Fr2CdH4 (I4/mmm)

Fr2CdH4 was built from Fr2MgH4 (I4/mmm; itself a constructed crystal) by replacing Mg by Cd.

Our DFT code relaxed the cell in r2SCAN, with our DFT code's soft PAW datasets, plane waves to 500 eV, Gaussian smearing of 0.02 eV. That geometry also served for the hybrid HSE06 (our DFT code) and AM05+SOC (VASP). A copy was also relaxed with PBEsol (our DFT code).

Computing times, on virtual CPUs of a shared AMD EPYC server
Method | k-points | One run
r2SCAN (our DFT code) | 6×6×6 | 31 s on 1 CPU
PBEsol (our DFT code) | 6×6×6 | 21 s on 1 CPU
AM05+SOC (VASP) | 6×6×6 | not given
r2SCAN+SOC (our DFT code) | 6×6×6 | 48 s on 1 CPU
DD-r2SCANH (VASP) | 3×3×3 | not given
HSE06 (our DFT code) | 4×4×4 | 31 s on 2 CPUs
One run is the wall time to compute the 7-atom cell from scratch, at fixed geometry with those k-points, plus any analysis of its bands, orbitals and charges, which differs between methods. One run of DD-r2SCANH (VASP) leaves out the run for its permittivity. Semilocal runs correct the energies, forces and stresses of HSE06 (our DFT code) for a coarse k-mesh, and a single run's time leaves them out.

The HSE06 k-mesh is coarse, which can put its gap about 0.05 eV off.

The crystal is tetragonal (I4/mmm). Its primitive cell in POSCAR format:
Fr2CdH4
1.0
-4.465 0 0
0 4.465 0
2.2325 -2.2325 -7.5384
H Cd Fr
4 1 2
Direct
0 0.5 0
0.5 0 0
0.8727 0.8727 0.7455
0.1273 0.1273 0.2545
0 0 0
0.644 0.644 0.288
0.356 0.356 0.712

Property | Method and value
Band gap (eV) | r2SCAN gives 1.88, HSE06 gives 2.29, PBEsol gives 1.31, AM05+SOC gives 1.34
Formation energy (eV/atom) | r2SCAN gives −0.124, PBEsol gives −0.090
Volume per atom (Å³) | r2SCAN gives 21.47, PBEsol gives 20.25
Bulk modulus (GPa) | PBEsol gives 16
Harmonic-mean electron mass (m_e) | r2SCAN gives 0.320, HSE06 gives 0.311, PBEsol gives 0.284
Harmonic-mean hole mass (m_e) | PBEsol gives 0.97
Mean electronic permittivity | r2SCAN gives 4.32, PBEsol gives 5.27
Shear modulus (GPa) | PBEsol gives 11

In r2SCAN the gap is indirect. The hybrid DD-r2SCANH in the program VASP disagrees on the band gap, giving 3.16 eV. The machine-learned potential PET-MAD-S 1.6 has no result, as it relaxes the parent to another structure.

At 0 K, r2SCAN finds it unstable, with imaginary vibration at the zone centre (down to 133i cm⁻¹).